Relaxed structures from a DFT study of these cases:
- a single Rh adatom on Cu(100)
- a 2-atom Rh cluster on Cu(100)
- a 3-atom Rh cluster on Cu(100)
- a 4-atom Rh cluster on Cu(100)
- a 5-atom Rh cluster on Cu(100)
- a 6-atom Rh cluster on Cu(100)

They can include metastable forms and reference structures, such as a clean host or a free molecule. Learned potentials proposed many of the starting structures, and made any amorphous part.

A slab (Cu80Rh5, net moment 3.2 μB), relaxed in RPBE with the first 32 atoms held:
85
Lattice="10.3891 0 0 0 10.3891 0 0 0 26.409" pbc="T T F"
Cu 0 0 2.063
Cu 2.598 0 2.063
Cu 5.194 0 2.063
Cu 7.792 0 2.063
Cu 0 2.598 2.063
Cu 2.598 2.598 2.063
Cu 5.194 2.598 2.063
Cu 7.792 2.598 2.063
Cu 0 5.194 2.063
Cu 2.598 5.194 2.063
Cu 5.194 5.194 2.063
Cu 7.792 5.194 2.063
Cu 0 7.792 2.063
Cu 2.598 7.792 2.063
Cu 5.194 7.792 2.063
Cu 7.792 7.792 2.063
Cu 1.299 1.299 3.9
Cu 3.896 1.299 3.9
Cu 6.493 1.299 3.9
Cu 9.091 1.299 3.9
Cu 1.299 3.896 3.9
Cu 3.896 3.896 3.9
Cu 6.493 3.896 3.9
Cu 9.091 3.896 3.9
Cu 1.299 6.493 3.9
Cu 3.896 6.493 3.9
Cu 6.493 6.493 3.9
Cu 9.091 6.493 3.9
Cu 1.299 9.091 3.9
Cu 3.896 9.091 3.9
Cu 6.493 9.091 3.9
Cu 9.091 9.091 3.9
Cu 2.587 2.601 5.738
Cu 5.2 2.6 5.741
Cu 7.804 2.6 5.738
Cu 10.383 2.602 5.74
Cu 2.59 5.201 5.738
Cu 5.2 5.203 5.733
Cu 7.801 5.199 5.739
Cu 10.384 5.197 5.746
Cu 2.595 7.792 5.734
Cu 5.199 7.789 5.732
Cu 7.796 7.789 5.742
Cu 10.382 7.791 5.744
Cu 2.59 10.38 5.725
Cu 5.2 10.379 5.729
Cu 7.802 10.384 5.736
Cu 10.381 10.387 5.736
Cu 3.889 1.281 7.526
Cu 6.513 1.282 7.543
Cu 3.889 3.912 7.548
Cu 1.285 1.288 7.555
Cu 9.088 1.311 7.598
Cu 1.29 3.907 7.578
Cu 6.511 3.905 7.554
Cu 9.095 3.9 7.612
Cu 1.291 6.495 7.58
Cu 3.893 6.489 7.57
Cu 6.502 6.486 7.579
Cu 9.09 6.474 7.61
Cu 1.297 9.097 7.578
Cu 3.901 9.095 7.563
Cu 6.5 9.094 7.58
Cu 9.079 9.1 7.595
Cu 5.208 2.574 9.242
Cu 2.549 2.535 9.312
Cu 2.602 7.822 9.343
Cu 5.192 7.788 9.34
Cu 0 2.58 9.425
Cu 7.845 2.6 9.427
Cu 2.593 5.283 9.403
Cu 5.204 5.258 9.394
Cu -0.001 7.804 9.357
Cu 7.789 7.791 9.364
Cu 5.194 10.32 9.393
Cu -0.001 10.385 9.362
Cu 2.593 10.361 9.399
Cu 7.797 10.388 9.436
Cu 7.79 5.2 9.451
Cu 10.385 5.218 9.452
Rh 3.897 3.829 11.085
Rh 1.381 3.883 11.14
Rh 3.914 1.313 11.164
Rh 6.428 1.331 11.193
Rh 6.406 3.848 11.214

A slab (Cu80Rh5, net moment 1.9 μB), relaxed in PBEsol with the first 32 atoms held:
85
Lattice="10.08 0 0 0 10.08 0 0 0 25.623" pbc="T T F"
Cu 0 0 2.002
Cu 2.52 0 2.002
Cu 5.04 0 2.002
Cu 7.56 0 2.002
Cu 0 2.52 2.002
Cu 2.52 2.52 2.002
Cu 5.04 2.52 2.002
Cu 7.56 2.52 2.002
Cu 0 5.04 2.002
Cu 2.52 5.04 2.002
Cu 5.04 5.04 2.002
Cu 7.56 5.04 2.002
Cu 0 7.56 2.002
Cu 2.52 7.56 2.002
Cu 5.04 7.56 2.002
Cu 7.56 7.56 2.002
Cu 1.26 1.26 3.783
Cu 3.78 1.26 3.783
Cu 6.3 1.26 3.783
Cu 8.82 1.26 3.783
Cu 1.26 3.78 3.783
Cu 3.78 3.78 3.783
Cu 6.3 3.78 3.783
Cu 8.82 3.78 3.783
Cu 1.26 6.3 3.783
Cu 3.78 6.3 3.783
Cu 6.3 6.3 3.783
Cu 8.82 6.3 3.783
Cu 1.26 8.82 3.783
Cu 3.78 8.82 3.783
Cu 6.3 8.82 3.783
Cu 8.82 8.82 3.783
Cu 2.511 2.524 5.569
Cu 5.045 2.523 5.573
Cu 7.571 2.523 5.569
Cu 10.074 2.524 5.57
Cu 2.513 5.046 5.568
Cu 5.045 5.047 5.564
Cu 7.569 5.044 5.569
Cu 10.075 5.042 5.575
Cu 2.517 7.56 5.565
Cu 5.044 7.558 5.563
Cu 7.564 7.557 5.572
Cu 10.073 7.559 5.572
Cu 2.512 10.071 5.556
Cu 5.045 10.071 5.56
Cu 7.569 10.074 5.566
Cu 10.072 10.077 5.566
Cu 1.245 1.248 7.331
Cu 3.773 1.24 7.306
Cu 6.322 1.242 7.323
Cu 3.772 3.799 7.329
Cu 6.321 3.792 7.333
Cu 3.777 6.3 7.346
Cu 3.782 8.821 7.34
Cu 8.819 1.267 7.37
Cu 1.249 3.792 7.356
Cu 8.826 3.785 7.385
Cu 1.25 6.303 7.357
Cu 6.311 6.297 7.354
Cu 8.82 6.286 7.383
Cu 1.256 8.824 7.353
Cu 6.307 8.821 7.356
Cu 8.811 8.826 7.37
Cu 2.473 2.462 9.031
Cu 5.055 2.5 8.968
Cu 7.617 2.523 9.144
Cu 10.075 2.497 9.148
Cu 2.512 5.13 9.126
Cu 5.053 5.107 9.114
Cu -0.001 7.569 9.089
Cu 2.524 7.589 9.078
Cu 5.038 7.558 9.076
Cu 7.557 7.559 9.097
Cu 2.507 10.049 9.123
Cu 5.038 10.01 9.112
Cu 10.079 10.075 9.095
Cu 7.566 5.052 9.172
Cu 10.07 5.063 9.175
Cu 7.571 10.071 9.158
Rh 3.787 1.271 10.839
Rh 3.783 3.729 10.77
Rh 1.326 3.759 10.826
Rh 6.243 1.281 10.864
Rh 6.237 3.742 10.889

A slab (Cu80Rh5, net moment 4.9 μB), relaxed in RPBE with the first 32 atoms held:
85
Lattice="10.3891 0 0 0 10.3891 0 0 0 26.409" pbc="T T F"
Cu 0 0 2.063
Cu 2.598 0 2.063
Cu 5.194 0 2.063
Cu 7.792 0 2.063
Cu 0 2.598 2.063
Cu 2.598 2.598 2.063
Cu 5.194 2.598 2.063
Cu 7.792 2.598 2.063
Cu 0 5.194 2.063
Cu 2.598 5.194 2.063
Cu 5.194 5.194 2.063
Cu 7.792 5.194 2.063
Cu 0 7.792 2.063
Cu 2.598 7.792 2.063
Cu 5.194 7.792 2.063
Cu 7.792 7.792 2.063
Cu 1.299 1.299 3.9
Cu 3.896 1.299 3.9
Cu 6.493 1.299 3.9
Cu 9.091 1.299 3.9
Cu 1.299 3.896 3.9
Cu 3.896 3.896 3.9
Cu 6.493 3.896 3.9
Cu 9.091 3.896 3.9
Cu 1.299 6.493 3.9
Cu 3.896 6.493 3.9
Cu 6.493 6.493 3.9
Cu 9.091 6.493 3.9
Cu 1.299 9.091 3.9
Cu 3.896 9.091 3.9
Cu 6.493 9.091 3.9
Cu 9.091 9.091 3.9
Cu 0 -0.001 5.737
Cu 0 2.598 5.735
Cu 2.595 2.598 5.739
Cu 7.794 2.597 5.739
Cu 0 5.196 5.737
Cu 2.596 5.197 5.735
Cu 5.195 5.197 5.739
Cu 7.794 5.197 5.735
Cu 0 7.792 5.723
Cu 2.597 7.792 5.737
Cu 5.195 7.792 5.736
Cu 7.793 7.792 5.737
Cu 2.595 10.387 5.735
Cu 5.195 10.387 5.739
Cu 7.794 10.387 5.735
Cu 5.195 2.597 5.754
Cu 1.305 1.295 7.576
Cu 3.886 1.288 7.574
Cu 6.504 1.288 7.574
Cu 9.085 1.295 7.576
Cu 1.305 3.9 7.577
Cu 3.886 3.906 7.574
Cu 6.504 3.906 7.574
Cu 9.085 3.9 7.577
Cu 1.298 6.494 7.57
Cu 3.892 6.487 7.577
Cu 6.497 6.487 7.577
Cu 9.091 6.494 7.57
Cu 1.298 9.09 7.57
Cu 3.892 9.097 7.577
Cu 6.497 9.096 7.577
Cu 9.091 9.09 7.57
Cu 0 2.597 9.344
Cu 5.195 2.597 9.292
Cu 0 7.792 9.34
Cu 5.195 7.792 9.344
Cu 2.513 2.597 9.401
Cu 7.877 2.597 9.401
Cu 0 5.196 9.352
Cu 2.562 5.23 9.41
Cu 7.827 5.229 9.41
Cu 5.195 5.279 9.401
Cu 2.596 7.792 9.352
Cu 7.794 7.792 9.352
Cu 5.195 10.304 9.402
Cu 0 10.388 9.352
Cu 2.562 10.354 9.41
Cu 7.827 10.354 9.41
Rh 3.905 1.308 11.15
Rh 3.905 3.887 11.15
Rh 6.484 3.887 11.15
Rh 6.485 1.308 11.15
Rh 5.195 2.598 12.984

A slab (Cu80Rh5, net moment 4.1 μB), relaxed in PBEsol with the first 32 atoms held:
85
Lattice="10.08 0 0 0 10.08 0 0 0 25.623" pbc="T T F"
Cu 0 0 2.002
Cu 2.52 0 2.002
Cu 5.04 0 2.002
Cu 7.56 0 2.002
Cu 0 2.52 2.002
Cu 2.52 2.52 2.002
Cu 5.04 2.52 2.002
Cu 7.56 2.52 2.002
Cu 0 5.04 2.002
Cu 2.52 5.04 2.002
Cu 5.04 5.04 2.002
Cu 7.56 5.04 2.002
Cu 0 7.56 2.002
Cu 2.52 7.56 2.002
Cu 5.04 7.56 2.002
Cu 7.56 7.56 2.002
Cu 1.26 1.26 3.783
Cu 3.78 1.26 3.783
Cu 6.3 1.26 3.783
Cu 8.82 1.26 3.783
Cu 1.26 3.78 3.783
Cu 3.78 3.78 3.783
Cu 6.3 3.78 3.783
Cu 8.82 3.78 3.783
Cu 1.26 6.3 3.783
Cu 3.78 6.3 3.783
Cu 6.3 6.3 3.783
Cu 8.82 6.3 3.783
Cu 1.26 8.82 3.783
Cu 3.78 8.82 3.783
Cu 6.3 8.82 3.783
Cu 8.82 8.82 3.783
Cu 5.04 -0.001 5.57
Cu 0 2.52 5.566
Cu 2.519 2.52 5.57
Cu 5.04 2.52 5.588
Cu 7.561 2.52 5.57
Cu 0 5.042 5.566
Cu 2.518 5.042 5.565
Cu 5.04 5.041 5.57
Cu 7.562 5.042 5.565
Cu 0 7.56 5.551
Cu 2.518 7.56 5.566
Cu 5.04 7.56 5.566
Cu 7.562 7.56 5.566
Cu 0 10.078 5.566
Cu 2.518 10.078 5.564
Cu 7.562 10.078 5.564
Cu 1.257 6.303 7.346
Cu 8.823 6.303 7.346
Cu 1.257 8.817 7.346
Cu 8.823 8.817 7.346
Cu 3.766 1.246 7.354
Cu 6.315 1.246 7.354
Cu 1.262 1.254 7.351
Cu 8.818 1.254 7.351
Cu 1.262 3.786 7.351
Cu 3.766 3.794 7.354
Cu 6.315 3.794 7.354
Cu 8.818 3.786 7.351
Cu 3.774 6.298 7.351
Cu 6.306 6.298 7.351
Cu 3.774 8.822 7.351
Cu 6.306 8.822 7.351
Cu 5.04 2.52 9.006
Cu 0 -0.001 9.085
Cu 0 2.52 9.079
Cu 2.429 2.52 9.117
Cu 7.652 2.52 9.117
Cu 0 5.041 9.085
Cu 2.478 5.082 9.134
Cu 5.04 5.132 9.117
Cu 7.602 5.082 9.134
Cu 0 7.56 9.072
Cu 2.519 7.56 9.085
Cu 5.04 7.56 9.08
Cu 7.561 7.56 9.085
Cu 2.478 10.038 9.134
Cu 5.04 9.989 9.117
Cu 7.602 10.038 9.134
Rh 3.779 1.259 10.816
Rh 6.301 1.259 10.816
Rh 3.779 3.781 10.816
Rh 6.301 3.781 10.816
Rh 5.04 2.52 12.603

A slab (Cu80Rh6, net moment 3.5 μB), relaxed in r2SCAN+rVV10 with the first 32 atoms held:
86
Lattice="10.0709 0 0 0 10.0709 0 0 0 25.6" pbc="T T F"
Cu 0 0 2
Cu 2.518 0 2
Cu 5.035 0 2
Cu 7.553 0 2
Cu 0 2.518 2
Cu 2.518 2.518 2
Cu 5.035 2.518 2
Cu 7.553 2.518 2
Cu 0 5.035 2
Cu 2.518 5.035 2
Cu 5.035 5.035 2
Cu 7.553 5.035 2
Cu 0 7.553 2
Cu 2.518 7.553 2
Cu 5.035 7.553 2
Cu 7.553 7.553 2
Cu 1.259 1.259 3.78
Cu 3.777 1.259 3.78
Cu 6.294 1.259 3.78
Cu 8.812 1.259 3.78
Cu 1.259 3.777 3.78
Cu 3.777 3.777 3.78
Cu 6.294 3.777 3.78
Cu 8.812 3.777 3.78
Cu 1.259 6.294 3.78
Cu 3.777 6.294 3.78
Cu 6.294 6.294 3.78
Cu 8.812 6.294 3.78
Cu 1.259 8.812 3.78
Cu 3.777 8.812 3.78
Cu 6.294 8.812 3.78
Cu 8.812 8.812 3.78
Cu 2.51 2.518 5.566
Cu 5.044 2.518 5.566
Cu 7.563 2.518 5.565
Cu 10.061 2.518 5.565
Cu 2.511 5.046 5.559
Cu 5.042 5.046 5.559
Cu 7.563 5.042 5.567
Cu 10.061 5.042 5.567
Cu 2.514 7.553 5.562
Cu 5.039 7.553 5.562
Cu 7.561 7.553 5.574
Cu 10.063 7.553 5.574
Cu 2.511 10.06 5.559
Cu 5.042 10.06 5.559
Cu 7.563 10.064 5.567
Cu 10.061 10.064 5.567
Cu 1.238 1.243 7.322
Cu 3.776 1.239 7.308
Cu 6.315 1.243 7.322
Cu 1.238 3.792 7.322
Cu 3.777 3.797 7.308
Cu 6.315 3.792 7.323
Cu 3.777 6.293 7.344
Cu 3.777 8.813 7.344
Cu 8.812 1.26 7.375
Cu 8.812 3.775 7.375
Cu 1.248 6.293 7.357
Cu 6.306 6.293 7.357
Cu 8.812 6.278 7.387
Cu 1.248 8.813 7.357
Cu 6.306 8.813 7.357
Cu 8.812 8.828 7.387
Cu 2.487 2.518 8.979
Cu 5.066 2.518 8.979
Cu 7.587 2.518 9.144
Cu 10.037 2.518 9.144
Cu 2.507 5.096 9.116
Cu 5.046 5.096 9.116
Cu 0 7.553 9.104
Cu 2.52 7.553 9.079
Cu 5.034 7.553 9.079
Cu 7.554 7.553 9.104
Cu 2.507 10.011 9.116
Cu 5.046 10.011 9.115
Cu 7.559 5.04 9.171
Cu 10.065 5.04 9.171
Cu 7.559 10.066 9.171
Cu 10.065 10.067 9.171
Rh 3.776 1.287 10.813
Rh 3.776 3.748 10.813
Rh 1.307 1.279 10.928
Rh 6.246 1.279 10.928
Rh 1.307 3.756 10.928
Rh 6.246 3.756 10.928

A slab (Cu80Rh6, net moment 6.1 μB), relaxed in r2SCAN+rVV10 with the first 32 atoms held:
86
Lattice="10.0709 0 0 0 10.0709 0 0 0 25.6" pbc="T T F"
Cu 0 0 2
Cu 2.518 0 2
Cu 5.035 0 2
Cu 7.553 0 2
Cu 0 2.518 2
Cu 2.518 2.518 2
Cu 5.035 2.518 2
Cu 7.553 2.518 2
Cu 0 5.035 2
Cu 2.518 5.035 2
Cu 5.035 5.035 2
Cu 7.553 5.035 2
Cu 0 7.553 2
Cu 2.518 7.553 2
Cu 5.035 7.553 2
Cu 7.553 7.553 2
Cu 1.259 1.259 3.78
Cu 3.777 1.259 3.78
Cu 6.294 1.259 3.78
Cu 8.812 1.259 3.78
Cu 1.259 3.777 3.78
Cu 3.777 3.777 3.78
Cu 6.294 3.777 3.78
Cu 8.812 3.777 3.78
Cu 1.259 6.294 3.78
Cu 3.777 6.294 3.78
Cu 6.294 6.294 3.78
Cu 8.812 6.294 3.78
Cu 1.259 8.812 3.78
Cu 3.777 8.812 3.78
Cu 6.294 8.812 3.78
Cu 8.812 8.812 3.78
Cu 2.522 0 5.548
Cu 0.002 0 5.557
Cu 5.035 0.002 5.563
Cu 7.551 0.004 5.56
Cu 0.003 2.518 5.566
Cu 2.522 2.515 5.568
Cu 5.034 2.518 5.567
Cu 7.55 2.52 5.567
Cu 0 5.033 5.572
Cu 2.521 5.031 5.567
Cu 5.034 5.032 5.572
Cu 7.548 5.034 5.581
Cu -0.001 7.558 5.556
Cu 2.523 7.554 5.558
Cu 5.033 7.552 5.564
Cu 7.548 7.554 5.564
Cu 1.271 1.25 7.338
Cu 8.819 1.262 7.341
Cu 1.268 6.307 7.327
Cu 8.814 6.314 7.339
Cu 1.268 8.813 7.332
Cu 3.777 8.812 7.344
Cu 6.287 8.813 7.348
Cu 8.808 8.815 7.337
Cu 3.774 1.258 7.351
Cu 6.292 1.264 7.352
Cu 1.265 3.765 7.353
Cu 3.771 3.766 7.368
Cu 6.282 3.769 7.362
Cu 8.82 3.766 7.354
Cu 3.774 6.287 7.356
Cu 6.277 6.307 7.354
Cu 7.548 5.051 9.036
Cu 7.557 0.008 9.08
Cu 0.031 2.416 9.117
Cu 7.561 2.44 9.128
Cu 2.541 2.478 9.15
Cu 5.006 2.47 9.136
Cu 4.946 5.03 9.137
Cu 0.06 5.098 9.059
Cu 2.518 5.053 9.13
Cu 0.038 7.616 9.102
Cu 2.52 7.553 9.089
Cu 4.989 7.592 9.126
Cu 7.544 7.649 9.121
Cu 10.069 10.047 9.074
Cu 2.519 10.053 9.076
Cu 5.037 10.07 9.088
Rh 1.238 3.768 10.828
Rh 8.859 3.798 10.831
Rh 8.834 6.35 10.842
Rh 6.294 3.762 10.856
Rh 6.28 6.308 10.852
Rh 7.593 5.033 12.636

A slab (Cu80Rh6, net moment 2.6 μB), relaxed in RPBE with the first 32 atoms held:
86
Lattice="10.3891 0 0 0 10.3891 0 0 0 26.409" pbc="T T F"
Cu 0 0 2.063
Cu 2.598 0 2.063
Cu 5.194 0 2.063
Cu 7.792 0 2.063
Cu 0 2.598 2.063
Cu 2.598 2.598 2.063
Cu 5.194 2.598 2.063
Cu 7.792 2.598 2.063
Cu 0 5.194 2.063
Cu 2.598 5.194 2.063
Cu 5.194 5.194 2.063
Cu 7.792 5.194 2.063
Cu 0 7.792 2.063
Cu 2.598 7.792 2.063
Cu 5.194 7.792 2.063
Cu 7.792 7.792 2.063
Cu 1.299 1.299 3.9
Cu 3.896 1.299 3.9
Cu 6.493 1.299 3.9
Cu 9.091 1.299 3.9
Cu 1.299 3.896 3.9
Cu 3.896 3.896 3.9
Cu 6.493 3.896 3.9
Cu 9.091 3.896 3.9
Cu 1.299 6.493 3.9
Cu 3.896 6.493 3.9
Cu 6.493 6.493 3.9
Cu 9.091 6.493 3.9
Cu 1.299 9.091 3.9
Cu 3.896 9.091 3.9
Cu 6.493 9.091 3.9
Cu 9.091 9.091 3.9
Cu 2.587 2.598 5.735
Cu 5.205 2.597 5.736
Cu 7.804 2.598 5.737
Cu 10.377 2.598 5.737
Cu 2.589 5.207 5.729
Cu 5.203 5.207 5.729
Cu 7.804 5.202 5.741
Cu 10.377 5.202 5.741
Cu 2.594 7.792 5.735
Cu 5.199 7.792 5.735
Cu 7.802 7.792 5.749
Cu 10.379 7.792 5.749
Cu 2.589 10.377 5.729
Cu 5.203 10.377 5.729
Cu 7.804 10.382 5.741
Cu 10.377 10.382 5.74
Cu 1.277 1.284 7.543
Cu 3.896 1.278 7.524
Cu 6.515 1.284 7.543
Cu 1.277 3.911 7.543
Cu 3.896 3.916 7.524
Cu 6.515 3.911 7.543
Cu 9.091 1.304 7.613
Cu 9.091 3.891 7.613
Cu 1.287 6.489 7.584
Cu 3.896 6.488 7.568
Cu 6.505 6.489 7.584
Cu 9.091 6.47 7.622
Cu 1.287 9.095 7.584
Cu 3.896 9.096 7.568
Cu 6.505 9.095 7.584
Cu 9.091 9.114 7.622
Cu 2.569 2.597 9.241
Cu 5.223 2.597 9.241
Cu 2.599 7.792 9.339
Cu 5.193 7.792 9.339
Cu 7.818 2.597 9.434
Cu 10.363 2.597 9.434
Cu 2.589 5.252 9.392
Cu 5.203 5.252 9.392
Cu 0.001 7.792 9.372
Cu 7.792 7.792 9.372
Cu 2.589 10.332 9.392
Cu 5.202 10.332 9.392
Cu 0.004 0.004 9.459
Cu 7.788 0.004 9.46
Cu 0.004 5.191 9.46
Cu 7.788 5.191 9.46
Rh 3.896 1.347 11.111
Rh 3.896 3.847 11.111
Rh 1.391 1.339 11.238
Rh 6.401 1.339 11.238
Rh 1.391 3.855 11.238
Rh 6.401 3.855 11.238

A slab (Cu80Rh6, net moment 1.5 μB), relaxed in PBEsol with the first 32 atoms held:
86
Lattice="10.08 0 0 0 10.08 0 0 0 25.623" pbc="T T F"
Cu 0 0 2.002
Cu 2.52 0 2.002
Cu 5.04 0 2.002
Cu 7.56 0 2.002
Cu 0 2.52 2.002
Cu 2.52 2.52 2.002
Cu 5.04 2.52 2.002
Cu 7.56 2.52 2.002
Cu 0 5.04 2.002
Cu 2.52 5.04 2.002
Cu 5.04 5.04 2.002
Cu 7.56 5.04 2.002
Cu 0 7.56 2.002
Cu 2.52 7.56 2.002
Cu 5.04 7.56 2.002
Cu 7.56 7.56 2.002
Cu 1.26 1.26 3.783
Cu 3.78 1.26 3.783
Cu 6.3 1.26 3.783
Cu 8.82 1.26 3.783
Cu 1.26 3.78 3.783
Cu 3.78 3.78 3.783
Cu 6.3 3.78 3.783
Cu 8.82 3.78 3.783
Cu 1.26 6.3 3.783
Cu 3.78 6.3 3.783
Cu 6.3 6.3 3.783
Cu 8.82 6.3 3.783
Cu 1.26 8.82 3.783
Cu 3.78 8.82 3.783
Cu 6.3 8.82 3.783
Cu 8.82 8.82 3.783
Cu 2.511 2.52 5.568
Cu 5.049 2.52 5.568
Cu 7.571 2.52 5.568
Cu 10.069 2.52 5.568
Cu 7.571 5.047 5.57
Cu 10.069 5.047 5.57
Cu 2.512 5.051 5.561
Cu 5.048 5.051 5.561
Cu 2.517 7.56 5.565
Cu 5.044 7.56 5.566
Cu 7.568 7.56 5.577
Cu 10.072 7.56 5.577
Cu 2.512 10.07 5.561
Cu 5.048 10.07 5.561
Cu 7.571 10.073 5.57
Cu 10.069 10.073 5.57
Cu 1.237 1.244 7.324
Cu 3.78 1.238 7.308
Cu 6.323 1.244 7.324
Cu 1.237 3.796 7.324
Cu 3.78 3.802 7.308
Cu 6.323 3.796 7.324
Cu 3.78 6.299 7.345
Cu 3.78 8.821 7.344
Cu 8.82 1.262 7.382
Cu 8.82 3.779 7.383
Cu 1.247 6.299 7.359
Cu 6.313 6.299 7.359
Cu 8.82 6.283 7.391
Cu 1.247 8.822 7.359
Cu 6.313 8.822 7.359
Cu 8.82 8.837 7.391
Cu 2.49 2.52 8.972
Cu 5.07 2.52 8.972
Cu 2.509 5.101 9.114
Cu 5.051 5.101 9.114
Cu 0.001 7.56 9.103
Cu 2.521 7.56 9.075
Cu 5.039 7.56 9.075
Cu 7.559 7.56 9.103
Cu 2.509 10.019 9.114
Cu 5.051 10.019 9.114
Cu 7.593 2.52 9.153
Cu 10.047 2.52 9.153
Cu 7.564 5.044 9.178
Cu 10.076 5.044 9.178
Cu 7.564 10.076 9.178
Cu 10.076 10.076 9.178
Rh 3.78 1.294 10.801
Rh 3.78 3.746 10.801
Rh 1.328 1.286 10.911
Rh 6.232 1.286 10.911
Rh 1.328 3.754 10.911
Rh 6.232 3.754 10.911

A slab (Cu80Rh6, net moment 4.7 μB), relaxed in RPBE with the first 32 atoms held:
86
Lattice="10.3891 0 0 0 10.3891 0 0 0 26.409" pbc="T T F"
Cu 0 0 2.063
Cu 2.598 0 2.063
Cu 5.194 0 2.063
Cu 7.792 0 2.063
Cu 0 2.598 2.063
Cu 2.598 2.598 2.063
Cu 5.194 2.598 2.063
Cu 7.792 2.598 2.063
Cu 0 5.194 2.063
Cu 2.598 5.194 2.063
Cu 5.194 5.194 2.063
Cu 7.792 5.194 2.063
Cu 0 7.792 2.063
Cu 2.598 7.792 2.063
Cu 5.194 7.792 2.063
Cu 7.792 7.792 2.063
Cu 1.299 1.299 3.9
Cu 3.896 1.299 3.9
Cu 6.493 1.299 3.9
Cu 9.091 1.299 3.9
Cu 1.299 3.896 3.9
Cu 3.896 3.896 3.9
Cu 6.493 3.896 3.9
Cu 9.091 3.896 3.9
Cu 1.299 6.493 3.9
Cu 3.896 6.493 3.9
Cu 6.493 6.493 3.9
Cu 9.091 6.493 3.9
Cu 1.299 9.091 3.9
Cu 3.896 9.091 3.9
Cu 6.493 9.091 3.9
Cu 9.091 9.091 3.9
Cu 2.603 -0.001 5.723
Cu 5.192 0.002 5.74
Cu 7.787 0.003 5.733
Cu 0.005 2.596 5.736
Cu 2.603 2.596 5.742
Cu 5.191 2.597 5.739
Cu 7.787 2.596 5.736
Cu 0.005 5.193 5.742
Cu 2.604 5.192 5.741
Cu 5.19 5.192 5.745
Cu 0.002 7.798 5.727
Cu 2.605 7.793 5.733
Cu 5.19 7.792 5.738
Cu 7.786 7.795 5.734
Cu 0.002 10.388 5.73
Cu 7.786 5.194 5.75
Cu 1.31 1.294 7.563
Cu 3.89 1.306 7.584
Cu 6.488 1.308 7.577
Cu 9.097 1.306 7.564
Cu 1.307 3.886 7.578
Cu 3.891 3.889 7.603
Cu 6.48 3.886 7.579
Cu 9.101 3.884 7.564
Cu 1.309 6.505 7.554
Cu 3.896 6.484 7.594
Cu 6.478 6.507 7.572
Cu 9.095 6.512 7.555
Cu 1.303 9.089 7.56
Cu 3.9 9.085 7.578
Cu 6.485 9.086 7.581
Cu 9.083 9.087 7.563
Cu 7.798 0.011 9.337
Cu 7.793 5.205 9.29
Cu 0.06 5.261 9.329
Cu 2.597 10.375 9.343
Cu 10.387 10.368 9.334
Cu 5.192 0.005 9.352
Cu 0.023 2.495 9.397
Cu 7.798 2.523 9.4
Cu 2.613 2.563 9.442
Cu 5.166 2.561 9.424
Cu 2.596 5.208 9.421
Cu 5.122 5.191 9.414
Cu 0.022 7.847 9.391
Cu 2.589 7.796 9.355
Cu 5.163 7.817 9.424
Cu 7.787 7.879 9.409
Rh 1.241 3.885 11.13
Rh 9.13 3.935 11.133
Rh 6.517 3.889 11.162
Rh 6.522 6.462 11.175
Rh 9.098 6.508 11.16
Rh 7.836 5.152 12.975

A slab (Cu80Rh6, net moment 3.5 μB), relaxed in PBEsol with the first 32 atoms held:
86
Lattice="10.08 0 0 0 10.08 0 0 0 25.623" pbc="T T F"
Cu 0 0 2.002
Cu 2.52 0 2.002
Cu 5.04 0 2.002
Cu 7.56 0 2.002
Cu 0 2.52 2.002
Cu 2.52 2.52 2.002
Cu 5.04 2.52 2.002
Cu 7.56 2.52 2.002
Cu 0 5.04 2.002
Cu 2.52 5.04 2.002
Cu 5.04 5.04 2.002
Cu 7.56 5.04 2.002
Cu 0 7.56 2.002
Cu 2.52 7.56 2.002
Cu 5.04 7.56 2.002
Cu 7.56 7.56 2.002
Cu 1.26 1.26 3.783
Cu 3.78 1.26 3.783
Cu 6.3 1.26 3.783
Cu 8.82 1.26 3.783
Cu 1.26 3.78 3.783
Cu 3.78 3.78 3.783
Cu 6.3 3.78 3.783
Cu 8.82 3.78 3.783
Cu 1.26 6.3 3.783
Cu 3.78 6.3 3.783
Cu 6.3 6.3 3.783
Cu 8.82 6.3 3.783
Cu 1.26 8.82 3.783
Cu 3.78 8.82 3.783
Cu 6.3 8.82 3.783
Cu 8.82 8.82 3.783
Cu 0.001 0 5.558
Cu 2.525 0.002 5.551
Cu 5.038 0.002 5.57
Cu 7.554 0.003 5.564
Cu 0.004 2.518 5.565
Cu 2.526 2.518 5.572
Cu 5.037 2.52 5.57
Cu 7.554 2.519 5.569
Cu 0.003 5.037 5.572
Cu 2.527 5.036 5.571
Cu 5.038 5.036 5.576
Cu 7.553 5.038 5.585
Cu 0.002 7.566 5.555
Cu 2.528 7.562 5.561
Cu 5.037 7.561 5.567
Cu 7.553 7.562 5.566
Cu 1.269 1.253 7.339
Cu 8.825 1.261 7.343
Cu 8.831 3.761 7.344
Cu 1.272 6.314 7.325
Cu 8.827 6.323 7.33
Cu 1.266 8.824 7.331
Cu 8.817 8.822 7.336
Cu 3.776 1.262 7.359
Cu 6.293 1.266 7.359
Cu 1.27 3.767 7.352
Cu 3.775 3.77 7.378
Cu 6.283 3.766 7.365
Cu 3.781 6.296 7.364
Cu 6.281 6.316 7.356
Cu 3.782 8.819 7.351
Cu 6.291 8.818 7.357
Cu 7.566 5.05 9.008
Cu 0.059 5.1 9.038
Cu 7.562 0.006 9.078
Cu 0.023 2.417 9.125
Cu 7.567 2.441 9.129
Cu 4.957 5.038 9.139
Cu 2.521 5.064 9.133
Cu 0.036 7.618 9.112
Cu 2.512 7.569 9.08
Cu 5.003 7.591 9.15
Cu 7.566 7.651 9.118
Cu 2.518 10.067 9.074
Cu 5.037 10.077 9.09
Cu 10.076 10.057 9.071
Cu 2.532 2.48 9.153
Cu 5.009 2.477 9.157
Rh 1.229 3.783 10.806
Rh 6.318 3.781 10.842
Rh 8.867 3.819 10.822
Rh 6.333 6.297 10.837
Rh 8.853 6.327 10.83
Rh 7.603 5.029 12.609
